Relaxed point defects in Ca5Al2Si3O14 (P1)

Each is one defect in a periodic cell, named by the atoms that it adds and removes. Nearby atoms may have rearranged, and its site needn't be the most stable one. Unless it was free, the lattice is the bulk crystal's, which may come from another functional.

One O vacancy (Al8Ca20O55Si12), relaxed in r2SCAN:
95
Lattice="7.9488 7.7293 0.2105 8.1035 -7.8857 0.5504 15.4942 7.8672 -9.7703" pbc="T T T"
Ca 15.544 7.658 -9.678
Ca 23.457 7.547 -9.249
Si 20.585 8.953 -9.154
Si 18.532 6.63 -9.143
Si 26.528 6.566 -8.774
Si 28.663 8.838 -8.759
O 19.726 10.279 -8.729
O 19.954 2.489 -8.532
O 19.02 5.186 -8.513
O 22.095 5.681 -8.491
O 19.636 7.723 -8.534
O 17.205 7.037 -8.318
O 21.93 8.838 -8.287
O 27.623 7.669 -8.166
O 22.018 0.843 -8.056
O 27.034 5.136 -8.124
O 25.196 6.964 -7.96
O 24.67 10.619 -7.814
O 24.704 2.822 -7.661
Ca 12.9 6.701 -7.216
Ca 18.098 9.249 -7.15
Ca 18.17 1.437 -6.975
Ca 17.197 5.058 -6.889
Ca 14.73 2.283 -6.765
Ca 20.926 6.568 -6.791
Ca 25.193 5.008 -6.494
Ca 22.765 2.187 -6.402
O 14.949 6.154 -6.23
O 13.105 4.292 -5.752
O 23.038 6.089 -5.76
O 16.419 9.169 -5.661
O 18.714 6.51 -5.565
O 21.033 8.657 -5.553
O 18.249 11.193 -5.598
O 16.498 1.371 -5.485
O 18.812 -1.275 -5.406
O 21.136 0.85 -5.367
O 18.355 3.365 -5.426
O 21.124 4.291 -5.354
O 15.661 3.908 -5.278
Si 14.464 5.013 -5.17
O 23.649 3.784 -4.888
Al 11.671 3.856 -4.795
Si 22.509 4.939 -4.739
Al 16.782 10.614 -4.749
Al 16.872 2.817 -4.586
Ca 15.676 7.496 -4.455
Al 19.712 3.79 -4.409
Si 10.74 6.634 -4.351
Ca 15.75 -0.288 -4.255
Si 12.825 8.935 -4.343
Si 12.882 1.126 -4.188
Si 18.776 6.556 -3.962
O 12.01 2.45 -3.784
O 11.226 5.195 -3.715
O 14.307 5.661 -3.729
O 11.832 7.738 -3.727
O 11.952 -0.109 -3.552
O 14.423 -2.178 -3.489
O 14.161 8.795 -3.465
O 20.101 2.402 -3.39
O 14.241 1.057 -3.339
O 19.233 5.108 -3.32
O 8.891 2.923 -3.231
O 17.44 6.984 -3.165
O 17.504 -0.855 -2.995
O 16.936 2.851 -2.858
Ca 10.348 1.416 -2.206
Ca 9.348 5.054 -2.064
Ca 13.14 6.564 -2.017
Ca 9.465 -2.73 -1.913
Ca 6.909 2.335 -1.942
Ca 13.244 -1.34 -1.766
Ca 18.424 1.39 -1.828
Ca 14.964 2.221 -1.595
O 7.28 -1.667 -1.202
O 5.291 0.91 -0.96
O 5.363 4.269 -0.913
O 10.898 6.473 -0.762
O 15.289 -1.76 -0.673
O 8.687 1.34 -0.705
O 10.989 -1.331 -0.603
O 13.402 0.81 -0.558
O 10.603 3.273 -0.602
O 13.37 4.202 -0.57
O 10.66 -4.449 -0.456
O 7.903 3.879 -0.418
O 7.96 -3.927 -0.28
O 16.749 1.301 -0.345
Si 6.774 -2.813 -0.167
Si 6.685 4.993 -0.097
Al 9.099 2.762 0.224
Al 9.188 -5.006 0.379
Al 11.964 3.709 0.401
Al 12.03 -4.066 0.566
